Relaxed structures from a DFT study of interstitial H in amorphous In-Ga-Zn oxide (In:Ga:Zn = 2:2:1)

They can include metastable forms and reference structures, such as a clean host or a free molecule. Learned potentials proposed many of the starting structures, and made any amorphous part.

A periodic cell (Ga28HIn28O98Zn14, charge +1), relaxed in r2SCAN:
169
Lattice="12.9176 0 0 0 12.9176 0 0 0 12.9176" pbc="T T T"
O 4.923 0.817 0.117
O 7.578 7.863 0.055
Ga 8.549 11.563 0.237
O 0.847 11.43 0.279
Ga 9.188 3.471 0.428
Ga 1.397 6.835 0.409
In 1.09 0.57 0.547
O 3.889 3.788 0.602
In 4.392 5.842 0.621
In 9.099 6.555 0.707
O 1.939 8.587 0.734
O 0.885 2.627 0.811
Ga 11.789 11.075 0.92
O 11.879 0.067 1.145
O 10.696 2.391 1.062
In 12.195 4.001 1.058
O 12.565 6.329 1.099
O 9.918 10.706 1.125
O 7.631 12.901 1.094
Ga 3.741 9.393 1.26
O 4.681 11.141 1.443
O 7.705 2.771 1.476
O 10.157 4.842 1.452
O 4.82 7.795 1.555
O 2.397 5.837 1.739
Ga 6.638 7.995 1.651
Zn 4.114 0.21 1.766
In 2.363 3.609 1.974
O 2.285 0.425 2.309
O 7.52 6.43 2.253
O 10.137 7.694 2.272
Zn 1.155 9.264 2.447
Zn 9.268 9.412 2.379
O 12.425 10.239 2.484
O 7.296 9.415 2.598
In 6.965 4.297 2.683
O 5.065 5.076 2.748
Ga 11.753 6.974 2.73
O 0.471 4.295 2.839
In 7.51 1.07 2.884
In 11.357 1.212 2.931
O 2.97 9.639 2.926
In 6.06 11.104 3.011
O 5.481 0.394 3.125
H 3.579 7.463 3.064
O 9.449 0.616 3.435
Zn 10.112 4.58 3.374
O 0.351 7.743 3.619
O 3.19 2.637 3.772
Ga 2.008 1.19 3.95
O 11 3.009 3.916
In 1.533 6.003 3.88
O 3.423 7.178 3.991
O 9.901 10.417 3.959
O 11.501 5.761 4.136
Zn 8.161 6.811 4.081
Ga 11.804 10.655 4.136
O 0.249 1.742 4.237
O 6.82 2.644 4.195
O 8.38 4.799 4.19
Zn 5.025 1.813 4.348
Ga 4.926 6.049 4.286
O 7.473 11.892 4.331
Ga 12.646 3.64 4.525
Ga 9.294 12.111 4.512
O 11.83 12.459 4.514
O 6.256 7.252 4.651
O 5.09 10.62 4.811
In 3.503 9.345 4.901
O 1.389 4.34 5.187
O 9.355 7.383 5.392
O 1.59 9.859 5.468
O 1.892 0.338 5.619
Zn 3.17 3.525 5.725
O 11.729 9.645 5.665
Ga 12.891 0.423 5.824
In 8.151 3.445 5.783
O 4.439 5.102 5.779
In 9.495 9.348 5.769
Zn 10.611 5.91 5.954
In 0.255 8.182 5.977
O 4.411 1.875 6.16
O 1.689 6.695 6.16
In 6.455 11.345 6.184
O 9.505 11.723 6.285
O 11.934 4.159 6.36
Ga 6.238 7.926 6.356
O 9.503 2.037 6.514
O 7.409 9.359 6.608
O 6.883 0.408 6.679
O 4.434 8.415 6.678
O 9.278 4.822 7.015
Ga 1.37 10.624 7.145
O 12.249 1.49 7.222
O 6.494 3.572 7.154
O 11.828 6.966 7.22
O 0.001 11.86 7.225
In 3.187 0.563 7.295
Ga 10.945 2.903 7.315
In 0.786 4.938 7.282
O 6.771 6.424 7.334
Ga 5.946 1.839 7.45
Ga 5.45 5.077 7.35
Zn 11.099 11.142 7.404
O 2.448 3.585 7.546
In 8.886 0.355 7.646
In 3.091 7.172 7.751
O 10.059 9.524 7.82
O 2.877 11.431 7.763
O 1.203 8.929 7.933
O 5.692 11.014 8.117
Ga 8.282 5.719 8.278
Ga 10.684 7.849 8.341
O 4.765 1.061 8.664
O 4.5 5.869 8.681
In 8.031 9.396 8.728
O 9.003 7.319 8.793
O 10.644 12.491 8.838
O 7.601 1.512 8.903
O 1.623 6.197 8.928
O 8.112 11.53 8.857
In 12.575 0.377 9.048
O 1.891 1.06 8.984
In 4.063 10.216 8.983
O 10.478 3.09 9.12
Ga 2.001 2.943 9.184
O 0.31 3.734 9.199
In 6.315 12.669 9.314
O 7.734 4.667 9.707
In 0.653 7.859 9.706
O 3.735 8.305 9.685
Zn 8.622 2.866 9.843
O 11.602 8.337 9.859
Zn 5.344 7.028 10.082
O 6.567 8.639 10.075
Zn 9.471 11.677 10.196
O 0.797 11.896 10.239
Ga 11.872 3.274 10.342
Ga 2.434 12.788 10.41
O 3.941 11.716 10.49
O 2.872 3.637 10.617
Zn 2.226 5.431 10.71
O 9.087 9.654 10.775
O 12.146 1.486 10.864
O 1.57 9.285 10.898
O 6.682 12.698 11.278
Ga 6.855 4.677 11.371
Ga 10.659 8.896 11.374
O 6.04 3.006 11.528
O 0.651 6.526 11.512
Ga 3.104 8.492 11.523
Ga 7.463 9.06 11.633
Ga 0.594 10.646 11.584
O 5.608 5.967 11.706
O 8.957 2.285 11.827
O 2.434 0.952 11.868
O 11.583 4.213 11.89
O 9.669 12.346 11.912
In 4.005 2.455 11.951
Zn 11.768 6.127 11.981
O 3.055 6.707 12.065
O 10.33 7.298 12.126
O 11.816 10.107 12.137
In 5.221 11.593 12.314
In 10.743 1.086 12.356
O 4.253 9.594 12.363
In 7.007 1.431 12.522
O 8.183 4.881 12.638
O 7.096 10.514 12.669

A periodic cell (Ga28HIn28O98Zn14, charge +1), relaxed in HSE06:
169
Lattice="12.9176 0 0 0 12.9176 0 0 0 12.9176" pbc="T T T"
O 4.918 0.816 0.117
O 7.604 7.887 0.067
Ga 8.562 11.586 0.225
O 0.816 11.451 0.268
Ga 9.18 3.477 0.418
Ga 1.399 6.836 0.413
In 1.095 0.569 0.584
O 3.856 3.803 0.603
In 4.384 5.844 0.617
In 9.108 6.555 0.697
O 1.949 8.585 0.732
O 0.876 2.613 0.854
Ga 11.789 11.09 0.925
O 7.675 0.047 1.044
O 10.68 2.388 1.048
In 12.185 3.98 1.062
O 12.574 6.32 1.101
O 9.917 10.739 1.136
O 11.877 0.083 1.162
Ga 3.758 9.38 1.269
O 10.163 4.84 1.439
O 7.702 2.813 1.478
O 4.834 7.784 1.541
O 4.709 11.125 1.459
O 2.394 5.84 1.743
Ga 6.649 7.987 1.651
Zn 4.139 0.193 1.778
In 2.349 3.619 1.981
O 7.537 6.426 2.246
O 10.147 7.704 2.243
O 2.302 0.401 2.323
Zn 1.155 9.263 2.446
Zn 9.27 9.42 2.372
O 12.432 10.258 2.489
O 7.288 9.415 2.59
In 6.973 4.312 2.697
O 5.085 5.085 2.741
Ga 11.745 6.966 2.719
In 7.519 1.11 2.831
O 0.463 4.302 2.836
In 11.333 1.188 2.942
O 2.982 9.603 2.932
O 5.529 0.385 3.12
H 3.541 7.446 3.073
In 6.048 11.081 3.054
O 9.415 0.597 3.445
Zn 10.116 4.564 3.362
O 0.342 7.732 3.613
O 3.185 2.63 3.757
O 11.017 2.994 3.889
In 1.511 6.006 3.869
Ga 2.008 1.184 3.952
O 3.407 7.153 3.995
O 9.899 10.414 3.969
O 11.482 5.76 4.124
Zn 8.151 6.801 4.089
Ga 11.796 10.666 4.136
O 0.258 1.743 4.247
O 6.833 2.643 4.188
O 8.388 4.789 4.194
Zn 5.037 1.815 4.332
Ga 4.918 6.045 4.28
O 7.454 11.802 4.39
Ga 12.655 3.63 4.519
Ga 9.251 12.091 4.515
O 11.846 12.469 4.505
O 6.252 7.239 4.654
O 5.055 10.625 4.838
In 3.499 9.326 4.908
O 1.394 4.36 5.169
O 9.352 7.407 5.375
O 1.602 9.84 5.484
O 1.894 0.343 5.625
Zn 3.169 3.527 5.715
O 11.736 9.646 5.657
Ga 12.897 0.426 5.824
In 8.15 3.451 5.792
O 4.462 5.079 5.767
In 9.499 9.352 5.776
Zn 10.603 5.927 5.942
In 0.255 8.188 5.996
O 4.401 1.847 6.144
O 1.676 6.699 6.191
In 6.426 11.308 6.221
O 9.527 11.736 6.28
O 11.956 4.146 6.354
Ga 6.238 7.907 6.359
O 9.497 2.049 6.523
O 4.429 8.373 6.648
O 7.401 9.341 6.63
O 6.875 0.366 6.709
O 9.273 4.83 7.005
O 6.485 3.55 7.145
Ga 1.371 10.625 7.147
O 12.244 1.479 7.227
O 11.814 6.977 7.203
O 0.008 11.862 7.221
In 3.182 0.552 7.302
Ga 10.953 2.904 7.309
In 0.797 4.941 7.273
Ga 5.454 5.071 7.345
O 6.779 6.404 7.323
Ga 5.926 1.82 7.413
Zn 11.106 11.142 7.395
O 2.442 3.592 7.537
In 8.896 0.348 7.635
In 3.092 7.179 7.763
O 10.059 9.52 7.815
O 2.877 11.427 7.763
O 1.173 8.943 7.944
O 5.678 10.997 8.154
Ga 8.287 5.717 8.278
Ga 10.688 7.85 8.34
O 4.776 1.036 8.639
O 4.51 5.889 8.664
In 8.037 9.384 8.736
O 9.009 7.315 8.784
O 8.119 11.51 8.848
O 10.646 12.488 8.827
O 7.638 1.491 8.902
O 1.624 6.214 8.932
In 12.564 0.377 9.045
O 1.9 1.071 8.989
In 4.037 10.256 9.033
O 10.492 3.12 9.109
Ga 2.006 2.953 9.178
O 0.322 3.745 9.196
In 6.348 12.672 9.283
O 7.728 4.666 9.701
In 0.659 7.867 9.716
O 3.729 8.334 9.695
Zn 8.636 2.872 9.825
O 11.608 8.319 9.857
Zn 5.34 7.038 10.095
O 6.596 8.626 10.087
Zn 9.489 11.661 10.184
O 0.779 11.919 10.247
Ga 11.882 3.281 10.332
Ga 2.406 12.819 10.438
O 3.883 11.721 10.533
O 2.879 3.635 10.613
Zn 2.229 5.435 10.711
O 12.116 1.489 10.843
O 9.105 9.647 10.773
O 1.555 9.295 10.909
O 6.628 12.706 11.251
Ga 6.858 4.68 11.371
Ga 10.671 8.883 11.371
O 6.026 3.018 11.547
O 0.664 6.541 11.52
Ga 3.086 8.507 11.543
Ga 7.482 9.072 11.638
Ga 0.573 10.659 11.579
O 5.612 5.964 11.717
O 8.947 2.291 11.82
O 2.414 0.978 11.894
O 11.623 4.204 11.892
O 9.677 12.36 11.894
In 3.995 2.465 11.971
Zn 11.785 6.117 11.996
O 3.062 6.717 12.066
O 10.345 7.293 12.127
O 11.806 10.112 12.137
In 10.734 1.098 12.348
In 5.216 11.596 12.319
O 4.242 9.609 12.373
In 7.001 1.429 12.471
O 8.205 4.894 12.612
O 7.112 10.544 12.643

A periodic cell (Ga28HIn28O98Zn14, charge +1), relaxed in r2SCAN:
169
Lattice="12.9176 0 0 0 12.9176 0 0 0 12.9176" pbc="T T T"
O 4.952 0.933 0.075
O 1.753 11.331 0.238
Ga 8.466 11.58 0.187
Ga 9.194 3.443 0.42
Ga 1.309 6.849 0.404
In 1.217 0.482 0.537
O 3.825 3.831 0.65
In 9.115 6.54 0.708
O 1.629 8.625 0.73
O 0.852 2.54 0.798
In 4.2 5.876 0.946
In 12.189 3.95 1.045
Ga 11.537 10.995 0.989
O 12.044 12.815 1.012
O 10.723 2.287 1.101
O 12.487 6.268 1.099
Ga 3.096 10.086 1.054
O 9.751 10.588 1.085
O 7.583 12.905 1.07
O 4.838 7.721 1.429
O 4.594 11.352 1.383
O 7.694 2.794 1.465
O 10.138 4.772 1.451
Ga 6.579 7.963 1.58
Zn 4.176 0.384 1.748
O 2.234 5.811 1.776
In 2.275 3.538 2.008
O 7.524 6.418 2.214
O 2.342 0.518 2.319
O 10.12 7.656 2.279
Zn 9.184 9.336 2.442
Zn 1.027 9.097 2.542
O 7.234 9.4 2.504
O 12.359 10.245 2.471
In 6.925 4.303 2.716
O 0.403 4.23 2.832
Ga 11.71 6.87 2.753
O 2.728 9.925 2.837
In 7.538 1.064 2.866
O 5.021 5.043 2.866
In 5.986 11.083 2.924
In 11.412 1.177 2.955
O 5.511 0.423 3.133
O 9.487 0.498 3.325
Zn 10.072 4.475 3.369
O 0.248 7.68 3.692
O 3.205 2.65 3.798
In 1.611 6.043 3.932
O 9.897 10.383 3.947
Ga 2.032 1.202 3.987
O 10.959 2.931 3.987
O 11.45 5.657 4.149
Zn 8.127 6.801 4.071
O 3.333 7.234 4.113
Ga 11.801 10.648 4.149
O 6.872 2.619 4.195
O 8.363 4.803 4.188
O 0.262 1.736 4.251
Ga 4.809 6.185 4.289
O 7.437 11.839 4.271
Zn 5.057 1.831 4.361
Ga 12.611 3.664 4.529
Ga 9.246 12.063 4.48
O 11.877 12.449 4.508
O 6.258 7.248 4.688
In 3.457 9.257 4.678
O 5.048 10.552 4.722
O 1.387 4.336 5.161
O 9.362 7.385 5.347
O 1.59 9.795 5.447
O 1.916 0.325 5.632
Zn 3.189 3.552 5.712
O 11.722 9.665 5.693
Ga 0.005 0.41 5.837
In 8.184 3.439 5.781
O 4.435 5.122 5.784
In 9.499 9.331 5.776
Zn 10.612 5.923 5.958
In 0.233 8.175 6.026
In 6.379 11.349 6.104
O 4.435 1.881 6.16
O 1.603 6.641 6.237
O 9.517 11.717 6.254
O 11.949 4.136 6.386
Ga 6.207 7.968 6.365
O 9.518 2.02 6.532
O 6.89 0.397 6.633
O 7.413 9.387 6.573
O 4.438 8.487 6.747
O 9.274 4.853 6.977
O 6.521 3.578 7.131
Ga 1.433 10.603 7.099
O 0.05 11.83 7.24
In 3.189 0.605 7.314
O 12.289 1.446 7.251
Ga 10.995 2.84 7.31
In 0.807 4.888 7.301
Ga 5.471 5.079 7.309
O 11.782 6.998 7.256
Ga 5.972 1.838 7.429
O 6.747 6.494 7.43
Zn 11.132 11.14 7.37
O 2.418 3.469 7.524
In 8.877 0.322 7.623
In 3.082 7.169 7.699
O 10.058 9.545 7.83
O 2.899 11.453 7.752
O 1.259 8.925 7.943
O 5.739 11.031 8.078
Ga 8.319 5.752 8.247
Ga 10.688 7.891 8.412
O 4.485 5.835 8.638
O 4.786 1.088 8.659
In 8.045 9.476 8.673
O 9.01 7.341 8.834
O 10.683 12.466 8.828
O 7.598 1.501 8.877
O 1.661 6.19 8.949
In 4.094 10.199 8.899
O 8.135 11.573 8.902
O 1.893 1.018 9.023
In 12.634 0.291 9.086
O 10.511 3.078 9.1
Ga 2.007 2.909 9.206
O 0.337 3.736 9.228
In 6.297 12.671 9.326
O 7.822 4.62 9.628
Zn 5.498 7.109 9.735
In 0.687 7.849 9.714
O 3.845 8.305 9.675
Zn 8.681 2.817 9.784
O 11.654 8.418 9.896
O 6.638 8.729 10.026
Zn 9.534 11.691 10.205
Ga 11.885 3.253 10.337
O 4.032 11.745 10.417
O 0.831 11.877 10.442
Ga 2.48 12.762 10.457
O 2.912 3.663 10.585
Zn 2.254 5.445 10.728
O 12.158 1.466 10.842
O 9.193 9.694 10.824
O 1.676 9.195 10.906
Ga 6.978 4.645 11.267
O 6.728 12.714 11.291
Ga 10.771 8.958 11.448
O 6.042 3.092 11.518
O 5.891 6.159 11.456
O 0.639 6.482 11.521
Ga 3.259 8.408 11.503
Ga 7.561 9.084 11.592
O 2.47 1.018 11.84
O 8.982 2.259 11.827
Ga 0.836 10.545 11.77
O 11.547 4.175 11.892
In 4.004 2.54 11.96
Zn 11.743 6.092 11.985
H 6.467 6.767 11.996
O 9.725 12.3 11.957
O 3.097 6.666 12.117
O 10.37 7.353 12.165
O 11.991 10.135 12.287
In 5.218 11.617 12.279
In 10.802 1.053 12.351
O 4.1 9.704 12.417
In 7.001 1.481 12.507
O 8.245 4.884 12.573
O 7.055 10.482 12.634
O 7.503 7.755 12.834

A periodic cell (Ga28HIn28O98Zn14, charge +1), relaxed in HSE06:
169
Lattice="12.9176 0 0 0 12.9176 0 0 0 12.9176" pbc="T T T"
O 4.953 0.953 0.082
O 1.744 11.335 0.244
Ga 8.479 11.603 0.176
Ga 9.184 3.447 0.415
Ga 1.302 6.853 0.411
In 1.22 0.479 0.574
O 3.784 3.847 0.659
In 9.122 6.539 0.7
O 1.631 8.622 0.733
O 0.843 2.523 0.841
O 7.63 0.051 1.024
In 4.175 5.878 0.97
Ga 11.54 11.002 0.989
O 12.046 12.818 1.014
O 10.713 2.273 1.101
In 12.179 3.929 1.052
O 12.49 6.26 1.102
Ga 3.092 10.098 1.061
O 9.751 10.63 1.1
O 10.142 4.765 1.439
O 4.855 7.699 1.422
O 4.615 11.347 1.39
O 7.689 2.832 1.468
Ga 6.589 7.95 1.573
Zn 4.199 0.375 1.758
O 2.22 5.816 1.791
In 2.253 3.547 2.022
O 7.538 6.412 2.204
O 2.358 0.487 2.336
O 10.126 7.664 2.255
Zn 9.184 9.346 2.43
Zn 1.018 9.106 2.539
O 7.224 9.4 2.487
O 12.35 10.256 2.477
In 6.93 4.316 2.728
Ga 11.704 6.866 2.745
In 7.543 1.103 2.82
O 0.386 4.232 2.827
O 2.734 9.907 2.839
O 5.035 5.049 2.865
In 11.384 1.166 2.971
In 5.969 11.058 2.958
O 5.555 0.413 3.128
O 9.451 0.496 3.352
Zn 10.074 4.467 3.36
O 0.243 7.673 3.687
O 3.195 2.639 3.784
In 1.602 6.058 3.933
Ga 2.027 1.192 3.986
O 10.968 2.925 3.975
O 9.885 10.382 3.957
O 11.431 5.661 4.139
Zn 8.115 6.79 4.077
O 3.33 7.219 4.121
Ga 11.78 10.661 4.149
O 6.88 2.619 4.189
O 8.366 4.792 4.19
O 0.264 1.734 4.252
Zn 5.066 1.828 4.347
Ga 4.807 6.176 4.295
O 7.41 11.754 4.318
Ga 12.618 3.658 4.523
Ga 9.196 12.046 4.484
O 11.886 12.458 4.499
O 6.255 7.237 4.689
In 3.449 9.237 4.681
O 5.015 10.548 4.741
O 1.392 4.355 5.139
O 9.357 7.409 5.328
O 1.601 9.773 5.464
O 1.914 0.335 5.64
Zn 3.185 3.548 5.702
O 11.724 9.668 5.684
Ga 0.009 0.41 5.837
In 8.18 3.441 5.786
O 4.457 5.095 5.773
In 9.498 9.335 5.782
Zn 10.599 5.941 5.944
In 0.23 8.18 6.035
O 4.421 1.849 6.144
In 6.349 11.312 6.133
O 9.53 11.726 6.248
O 1.593 6.646 6.255
O 11.973 4.122 6.381
Ga 6.208 7.947 6.368
O 9.511 2.031 6.54
O 7.406 9.37 6.594
O 6.881 0.357 6.655
O 4.435 8.443 6.716
O 9.271 4.857 6.964
O 6.51 3.555 7.123
Ga 1.434 10.596 7.103
O 11.77 7.011 7.233
O 0.058 11.828 7.237
In 3.187 0.585 7.321
O 12.283 1.433 7.253
Ga 11.003 2.839 7.302
In 0.816 4.89 7.292
Ga 5.474 5.073 7.305
Ga 5.953 1.817 7.392
O 6.759 6.471 7.415
Zn 11.137 11.14 7.359
O 2.415 3.485 7.518
In 8.884 0.314 7.61
In 3.078 7.18 7.702
O 10.058 9.539 7.825
O 2.897 11.444 7.754
O 1.238 8.929 7.952
O 5.718 11.023 8.107
Ga 8.327 5.747 8.245
Ga 10.694 7.889 8.408
O 4.798 1.062 8.634
O 4.491 5.862 8.616
In 8.055 9.465 8.673
O 9.021 7.332 8.822
O 10.69 12.46 8.815
O 7.634 1.479 8.873
O 8.143 11.555 8.891
O 1.9 1.028 9.028
O 1.666 6.209 8.954
In 4.072 10.244 8.961
In 12.627 0.289 9.082
O 10.529 3.1 9.089
Ga 2.016 2.92 9.199
O 0.35 3.745 9.229
In 6.332 12.676 9.297
O 7.827 4.613 9.62
Zn 5.491 7.131 9.738
In 0.697 7.855 9.725
O 3.847 8.338 9.691
Zn 8.7 2.817 9.766
O 11.662 8.394 9.894
O 6.668 8.729 10.029
Zn 9.553 11.675 10.191
Ga 11.898 3.254 10.329
O 3.983 11.756 10.46
O 0.819 11.896 10.451
Ga 2.456 12.795 10.488
O 2.922 3.659 10.584
Zn 2.264 5.45 10.731
O 12.131 1.464 10.824
O 9.215 9.688 10.83
O 1.67 9.203 10.916
Ga 6.99 4.65 11.261
O 6.674 12.731 11.268
O 5.922 6.169 11.432
Ga 10.786 8.942 11.446
O 6.033 3.114 11.537
O 0.649 6.492 11.529
Ga 3.249 8.416 11.524
Ga 7.577 9.096 11.594
O 8.977 2.266 11.828
Ga 0.831 10.557 11.771
O 2.454 1.038 11.875
O 11.582 4.16 11.895
O 9.729 12.316 11.936
In 3.995 2.555 11.984
Zn 11.757 6.078 11.997
H 6.481 6.774 11.979
O 3.105 6.671 12.123
O 10.385 7.345 12.168
In 10.797 1.059 12.348
O 11.991 10.134 12.289
In 5.215 11.624 12.284
O 4.091 9.715 12.429
In 6.992 1.487 12.467
O 8.265 4.894 12.553
O 7.073 10.514 12.605
O 7.52 7.77 12.835

A periodic cell (Ga28HIn28O98Zn14, charge +1), relaxed in r2SCAN:
169
Lattice="12.9176 0 0 0 12.9176 0 0 0 12.9176" pbc="T T T"
O 4.939 0.836 0.14
O 7.635 7.905 0.064
Ga 8.539 11.569 0.22
O 0.851 11.429 0.276
Ga 9.191 3.484 0.44
Ga 1.411 6.81 0.437
In 1.085 0.571 0.532
O 3.896 3.765 0.626
In 4.404 5.827 0.668
In 9.129 6.56 0.716
O 2.024 8.592 0.691
O 0.89 2.623 0.791
Ga 11.78 11.085 0.916
O 11.875 0.071 1.141
O 10.693 2.392 1.066
In 12.199 3.992 1.061
O 12.575 6.35 1.095
O 9.906 10.712 1.104
O 7.593 12.89 1.072
O 4.902 7.865 1.404
Ga 3.706 9.344 1.385
O 4.659 11.073 1.353
O 7.701 2.777 1.48
O 10.174 4.844 1.457
O 2.411 5.823 1.733
Ga 6.7 8.008 1.675
Zn 4.082 0.199 1.753
In 2.348 3.608 1.98
O 2.268 0.422 2.301
O 7.551 6.444 2.266
O 10.175 7.706 2.256
Zn 9.297 9.412 2.374
Zn 1.138 9.27 2.477
O 12.401 10.233 2.473
O 7.316 9.464 2.577
In 6.94 4.296 2.704
O 5.078 5.146 2.716
Ga 11.773 6.961 2.747
O 0.472 4.314 2.819
In 7.495 1.054 2.869
In 11.359 1.212 2.945
O 2.897 9.799 2.945
In 6.018 11.095 3.006
O 5.452 0.353 3.108
O 9.439 0.6 3.413
Zn 10.099 4.576 3.38
O 0.353 7.748 3.623
O 3.2 2.624 3.763
Ga 2.005 1.189 3.946
O 11.006 3.013 3.917
In 1.646 6.069 3.895
O 9.895 10.427 3.954
O 11.494 5.744 4.14
Zn 8.126 6.795 4.128
O 3.373 7.224 4.112
Ga 11.799 10.67 4.131
O 0.259 1.764 4.24
O 6.81 2.617 4.184
O 8.364 4.786 4.196
Ga 4.836 6.165 4.236
Zn 5.014 1.795 4.335
O 7.438 11.903 4.331
Ga 12.655 3.688 4.502
Ga 9.257 12.108 4.504
O 11.855 12.472 4.497
O 6.243 7.291 4.645
O 5.072 10.541 4.793
In 3.494 9.208 4.857
O 1.408 4.367 5.158
O 9.369 7.381 5.384
O 1.612 9.838 5.485
O 1.901 0.335 5.614
Zn 3.187 3.545 5.698
O 4.504 5.059 5.709
O 11.728 9.66 5.661
Ga 12.902 0.436 5.819
In 8.154 3.438 5.788
In 9.498 9.346 5.761
Zn 10.623 5.912 5.963
In 0.257 8.197 5.998
O 4.424 1.859 6.156
O 1.645 6.679 6.243
In 6.404 11.314 6.173
O 9.522 11.736 6.27
O 11.944 4.167 6.359
Ga 6.223 7.933 6.361
O 9.515 2.033 6.5
O 7.413 9.363 6.589
O 6.863 0.355 6.728
O 4.452 8.45 6.774
O 9.285 4.82 7.019
Ga 1.405 10.636 7.139
O 12.259 1.498 7.22
O 6.513 3.556 7.158
O 11.811 6.99 7.227
O 0.026 11.869 7.214
In 3.189 0.567 7.292
Ga 10.952 2.909 7.306
In 0.799 4.923 7.279
Ga 5.467 5.073 7.292
O 6.789 6.417 7.303
Ga 5.94 1.832 7.442
Zn 11.124 11.139 7.377
O 2.453 3.556 7.525
In 8.907 0.35 7.636
In 3.098 7.148 7.757
O 10.049 9.54 7.811
O 2.893 11.441 7.815
O 1.204 8.953 7.949
O 5.725 10.963 8.153
Ga 8.284 5.727 8.274
Ga 10.665 7.869 8.341
O 4.523 5.841 8.647
O 4.77 1.043 8.671
In 8.01 9.416 8.703
O 8.987 7.336 8.791
O 10.669 12.484 8.822
O 7.632 1.523 8.884
O 8.142 11.535 8.864
In 12.591 0.38 9.038
O 1.906 1.05 8.989
O 1.629 6.184 8.954
In 4.075 10.164 8.985
O 10.492 3.096 9.115
Ga 2.017 2.932 9.174
O 0.328 3.726 9.2
In 6.358 12.67 9.274
O 7.747 4.685 9.716
In 0.644 7.861 9.675
O 3.715 8.258 9.717
Zn 8.632 2.883 9.831
O 11.605 8.355 9.847
Zn 5.346 6.997 10.055
O 6.584 8.62 10.081
Zn 9.52 11.673 10.186
O 0.8 11.901 10.236
Ga 11.884 3.271 10.339
Ga 2.453 12.764 10.405
O 2.872 3.624 10.616
O 3.918 11.627 10.565
Zn 2.186 5.4 10.718
O 9.13 9.662 10.751
O 12.151 1.482 10.863
O 1.565 9.301 10.891
O 6.688 12.781 11.244
Ga 6.864 4.708 11.379
Ga 10.684 8.889 11.373
O 6.036 3.043 11.54
O 0.662 6.572 11.519
Ga 2.996 8.389 11.528
Ga 7.548 9.054 11.6
Ga 0.584 10.662 11.577
O 5.627 6.009 11.725
O 8.968 2.311 11.827
O 2.463 0.928 11.866
O 11.615 4.218 11.888
O 9.656 12.365 11.902
In 4.006 2.462 11.956
Zn 11.787 6.131 11.987
O 3.053 6.632 12.087
O 10.334 7.289 12.105
O 11.818 10.115 12.138
O 4.364 9.427 12.262
In 5.269 11.693 12.301
In 10.744 1.095 12.355
In 7.026 1.481 12.52
H 5.082 8.808 12.469
O 7.086 10.527 12.586
O 8.188 4.897 12.653
